Relaxed point defects in In3Ba5HfTa3O18 (C2/m)

Each is one defect in a periodic cell, named by the atoms that it adds and removes. Nearby atoms may have rearranged, and its site needn't be the most stable one. Unless it was free, the lattice is the bulk crystal's, which may come from another functional.

One In vacancy (Ba10Hf2In5O36Ta6, net moment 1 μB), relaxed in r2SCAN:
59
Lattice="5.0723 -8.7847 0.0012 0 17.5695 0 -3.3734 0 9.5705" pbc="T T T"
In 4.152 8.807 0.689
Ba 3.412 -2.9 1.162
Ba 3.412 2.944 1.162
O 3.333 -5.744 1.272
O 0.813 -1.355 1.299
O 3.384 0.022 1.348
O 0.813 1.4 1.299
O 0.904 4.443 1.301
O 3.333 5.787 1.272
O 0.834 7.226 1.271
O 0.833 10.388 1.271
O 0.905 13.17 1.3
Ta 1.763 0.022 2.425
Ta 1.744 5.919 2.376
Ta 1.744 11.694 2.376
Ba 0.116 8.807 3.545
O 2.533 -4.377 3.598
O 2.57 -1.423 3.563
O 2.57 1.467 3.563
Ba 0.017 2.923 3.573
O 2.533 4.42 3.598
O 0.05 5.855 3.585
O 2.492 7.217 3.628
O 2.491 10.396 3.628
O 0.05 11.759 3.585
Ba 0.017 14.69 3.573
O 0.201 0.022 3.658
In -1.649 0.022 4.806
Hf -1.652 5.842 4.792
Hf -1.652 11.772 4.792
Ba 1.755 -5.86 6.023
O 1.714 -2.927 5.995
O -0.739 -1.583 5.965
Ba 1.649 0.022 6.039
O -0.74 1.627 5.966
O 1.715 2.97 5.995
O -0.767 4.417 5.988
Ba 1.755 5.904 6.023
O -0.793 7.363 6.009
O 1.571 8.806 5.983
O -0.792 10.251 6.009
O -0.768 13.196 5.988
Ta 0.022 -2.867 7.211
Ta 0.022 2.911 7.211
Ta 0.014 8.807 7.15
O -1.67 8.807 8.209
O 0.868 -4.352 8.276
O 0.922 -1.573 8.324
O 0.922 1.617 8.324
O -1.561 3.068 8.317
O 0.868 4.396 8.276
O -1.561 14.546 8.317
Ba -1.644 5.898 8.413
O 0.757 7.429 8.422
O 0.757 10.184 8.422
Ba -1.644 11.716 8.413
In -3.315 2.963 9.56
In -3.352 8.807 9.569
In -3.315 14.65 9.56
